Relaxed point defects in Sr3AsN (Pnma)

Each is one defect in a periodic cell, named by the atoms that it adds and removes. Nearby atoms may have rearranged, and its site needn't be the most stable one. Unless it was free, the lattice is the bulk crystal's, which may come from another functional.

One N vacancy (As12N11Sr36), relaxed in r2SCAN:
59
Lattice="-7.2455 0 7.1511 0 -10.1782 7.1511 0 0 21.4533" pbc="T T T"
Sr -1.531 -5.504 5.66
Sr -3.462 -2.569 6.644
N -3.619 -5.082 7.154
As -0.274 -2.506 7.208
N -3.623 0 7.151
Sr -5.648 -0.386 8.538
Sr -2.123 -4.687 9.228
Sr -2.102 -0.344 9.277
Sr -0.125 -7.499 10.228
N -0.007 -5.086 10.702
As -3.936 -2.519 10.674
As -3.309 -7.659 10.779
N -7.238 -5.093 10.751
Sr -7.12 -2.679 11.225
Sr -5.143 -9.834 12.176
Sr -5.122 -5.492 12.225
Sr -1.517 -5.435 12.821
Sr -1.597 -9.793 12.915
Sr -3.489 -2.553 13.838
As -6.971 -7.672 14.245
N -3.626 -5.096 14.3
As -0.27 -2.561 14.35
Sr -3.783 -7.609 14.809
Sr -5.714 -4.674 15.793
Sr -5.722 -0.336 15.818
Sr -2.097 -4.741 16.387
Sr -2.108 -0.359 16.387
Sr -0.118 -7.628 17.409
As -3.895 -2.543 17.808
N 0 -5.089 17.878
N -7.244 0 17.885
N -0.001 0 17.871
As -3.343 -7.636 17.95
Sr -7.112 -2.538 18.351
Sr -5.14 -5.448 19.39
Sr -5.037 -9.806 19.472
Sr -1.521 -5.438 19.95
Sr -1.474 -9.826 19.981
Sr -3.537 -2.563 20.961
N -3.604 -10.167 21.447
As -6.956 -7.64 21.38
N -3.623 -5.089 21.453
As -0.29 -2.538 21.527
N -3.642 -0.012 21.459
Sr -3.709 -7.615 21.945
Sr -5.771 -0.352 22.926
Sr -5.724 -4.74 22.957
Sr -2.209 -0.372 23.434
Sr -2.106 -4.73 23.517
Sr -0.134 -7.64 24.556
As -3.903 -2.542 24.956
As -3.35 -7.635 25.099
Sr -7.127 -2.551 25.497
Sr -5.138 -9.819 26.52
Sr -5.149 -5.437 26.52
Sr -1.524 -9.842 27.089
As -6.975 -7.617 28.556
Sr -3.757 -7.625 29.069
Sr -5.729 -4.744 30.086
